Relaxed structures: Na2MnSnSe4

One point defect at a time was put into Na2MnSnSe4: Na vacancy (site 1 of 2); Na-on-Mn antisite; Cu interstitial. The perfect cell has 32 atoms. Its lattice was held, and the atoms relaxed.

Na2MnSnSe4 (P-4), spin-polarized, relaxed in r2SCAN:
{"group": "P-4", "cell": {"a": 6.768, "c": 10.191}, "sites": [["Mn", "1a", 0, 0, 0], ["Mn", "1d", 0.5, 0.5, 0.5], ["Na", "1b", 0, 0, 0.5], ["Na", "1c", 0.5, 0.5, 0], ["Na", "2g", 0, 0.5, 0.7501], ["Se", "4h", 0.2046, 0.7434, 0.1176], ["Se", "4h", 0.2434, 0.2953, 0.3824], ["Sn", "2g", 0, 0.5, 0.25]]}

Na2MnSnSe4 (started in P-4), spin-polarized, relaxed in PBEsol:
{"group": "I-4", "cell": {"a": 6.823, "c": 9.657}, "sites": [["Mn", "2a", 0, 0, 0], ["Na", "2b", 0, 0, 0.5], ["Na", "2d", 0, 0.5, 0.75], ["Se", "8g", 0.2019, 0.7465, 0.1122], ["Sn", "2c", 0, 0.5, 0.25]]}

A neutral Na vacancy (site 1 of 2) in Na2MnSnSe4 (P-4), 32-atom cell, spin-polarized, relaxed in r2SCAN:
{"group": "I-4", "cell": {"a": 9.572, "c": 20.382}, "sites": [["Mn", "4e", 0, 0, 0.2553], ["Mn", "4f", 0, 0.5, 0.5043], ["Na", "2b", 0, 0, 0.5], ["Na", "2c", 0, 0.5, 0.25], ["Na", "2d", 0, 0.5, 0.75], ["Na", "8g", 0.2213, 0.7631, 0.1018], ["Se", "8g", 0.0171, 0.2306, 0.6813], ["Se", "8g", 0.0284, 0.7265, 0.4454], ["Se", "8g", 0.0299, 0.2259, 0.1902], ["Se", "8g", 0.0387, 0.7425, 0.9576], ["Sn", "8g", 0.2456, 0.749, 0.8791]]}

A neutral Na vacancy (site 1 of 2) in Na2MnSnSe4 (P-4), 32-atom cell, spin-polarized, relaxed in PBEsol:
{"group": "I-4", "cell": {"a": 9.649, "c": 19.315}, "sites": [["Mn", "4e", 0, 0, 0.256], ["Mn", "4f", 0, 0.5, 0.5046], ["Na", "2b", 0, 0, 0.5], ["Na", "2c", 0, 0.5, 0.25], ["Na", "2d", 0, 0.5, 0.75], ["Na", "8g", 0.2235, 0.7628, 0.103], ["Se", "8g", 0.0178, 0.2273, 0.6831], ["Se", "8g", 0.0286, 0.7232, 0.4483], ["Se", "8g", 0.0302, 0.2231, 0.1939], ["Se", "8g", 0.0368, 0.7389, 0.9614], ["Sn", "8g", 0.2449, 0.7499, 0.8793]]}

A neutral Na-on-Mn antisite in Na2MnSnSe4 (P-4), 32-atom cell, spin-polarized, relaxed in r2SCAN:
{"group": "I-4", "cell": {"a": 9.572, "c": 20.382}, "sites": [["Mn", "2a", 0, 0, 0], ["Mn", "2b", 0, 0, 0.5], ["Mn", "2c", 0, 0.5, 0.25], ["Na", "2d", 0, 0.5, 0.75], ["Na", "4e", 0, 0, 0.2437], ["Na", "4f", 0, 0.5, 0.5719], ["Na", "8g", 0.2288, 0.2663, 0.092], ["Se", "8g", 0.0164, 0.7523, 0.6725], ["Se", "8g", 0.024, 0.7202, 0.1829], ["Se", "8g", 0.0344, 0.2229, 0.9429], ["Se", "8g", 0.0397, 0.2473, 0.4698], ["Sn", "8g", 0.2349, 0.2505, 0.3824]]}

A neutral Na-on-Mn antisite in Na2MnSnSe4 (P-4), 32-atom cell, spin-polarized, relaxed in PBEsol:
{"group": "I-4", "cell": {"a": 9.649, "c": 19.315}, "sites": [["Mn", "2a", 0, 0, 0], ["Mn", "2b", 0, 0, 0.5], ["Mn", "2c", 0, 0.5, 0.25], ["Na", "2d", 0, 0.5, 0.75], ["Na", "4e", 0, 0, 0.2337], ["Na", "4f", 0, 0.5, 0.5652], ["Na", "8g", 0.2262, 0.7383, 0.4007], ["Se", "8g", 0.0176, 0.7553, 0.6772], ["Se", "8g", 0.0246, 0.7161, 0.1852], ["Se", "8g", 0.027, 0.2183, 0.9394], ["Se", "8g", 0.0414, 0.2422, 0.473], ["Sn", "8g", 0.237, 0.249, 0.3815]]}

A neutral Cu interstitial in Na2MnSnSe4 (P-4), 32-atom cell, spin-polarized, relaxed in r2SCAN:
33
Lattice="-9.5715 0 0.027 0.027 0 9.5715 4.7723 10.1908 -4.7993" pbc="T T T"
Mn -0.064 10.165 -4.693
Sn 2.331 7.814 -2.361
Se -5.158 6.31 -2.348
Se 0.249 6.311 -2.347
Na -2.455 7.553 -2.347
Se -7.618 3.554 -0.261
Se -2.284 3.908 -0.258
Se 2.417 9.136 -0.236
Mn -0.032 5.063 -0.115
Mn 4.727 10.165 -0.03
Na 0.061 0.256 0.189
Na -4.999 4.729 0.165
Se -2.633 8.945 0.332
Se -5.103 1.399 2.133
Se -0.241 6.188 2.178
Na -2.439 2.568 2.437
Sn -2.441 7.493 2.438
Na 2.344 7.955 2.424
Sn -7.227 2.898 2.451
Se 0.223 1.395 2.741
Se -4.641 6.188 2.698
Se -2.249 8.944 4.545
Na -4.942 0.258 4.685
Na 0.116 4.734 4.712
Mn -4.85 5.063 4.99
Se -2.598 3.907 5.133
Se 2.272 9.135 5.085
Se -6.838 3.557 5.163
Se -0.431 0.933 7.06
Na -7.213 1.491 7.236
Sn -2.428 2.482 7.223
Cu -7.213 4.771 7.238
Se -4.424 0.932 7.387

A neutral Cu interstitial in Na2MnSnSe4 (P-4), 32-atom cell, spin-polarized, relaxed in PBEsol:
33
Lattice="-9.6488 0 0.0272 0.0272 0 9.6488 4.8108 9.6575 -4.838" pbc="T T T"
Mn -0.069 9.62 -4.753
Se -5.283 5.933 -2.356
Se 0.334 5.934 -2.377
Na -2.475 6.762 -2.361
Sn 2.351 7.526 -2.38
Se -7.825 3.188 -0.306
Se -2.284 3.885 -0.327
Se 2.428 8.875 -0.25
Mn 0.01 4.833 -0.129
Mn 4.768 9.62 -0.006
Na -5.109 4.202 0.136
Na 0.164 0.517 0.25
Se -2.693 8.475 0.317
Se -5.122 1.45 1.989
Se -0.228 5.734 2.193
Na 2.362 7.677 2.444
Na -2.458 2.673 2.454
Sn -7.286 2.893 2.471
Sn -2.461 7.035 2.458
Se -4.696 5.738 2.722
Se 0.202 1.445 2.924
Se -2.227 8.472 4.601
Na -5.082 0.525 4.664
Na 0.185 4.202 4.782
Mn -4.933 4.834 5.043
Se 2.299 8.875 5.139
Se -6.748 3.19 5.248
Se -2.64 3.88 5.236
Se -0.461 0.787 7.111
Na -7.27 1.176 7.295
Sn -2.448 2.376 7.281
Cu -7.272 4.392 7.297
Se -4.431 0.783 7.452
